Relaxed surfaces of GdN (Fm-3m)

Miller indices refer to the conventional cell with roughly a = 5.0 Å. A slab's termination, or an adsorbate's site, needn't be the most stable one. Unless it was free, the lattice is the bulk crystal's, which may come from another functional.

A (100) slab (6 Gd and 6 N atoms, net moment 42 μB), relaxed in r2SCAN+rVV10:
12
Lattice="3.5059 0 0 0 3.5059 0 0 0 27.7752" pbc="T T F"
Gd 0 0 7.746
N 1.753 1.753 7.821
N 0 0 10.127
Gd 1.753 1.753 10.167
Gd 0 0 12.65
N 1.753 1.753 12.665
N 0 0 15.11
Gd 1.753 1.753 15.126
Gd 0 0 17.608
N 1.753 1.753 17.648
N 0 0 19.954
Gd 1.753 1.753 20.03
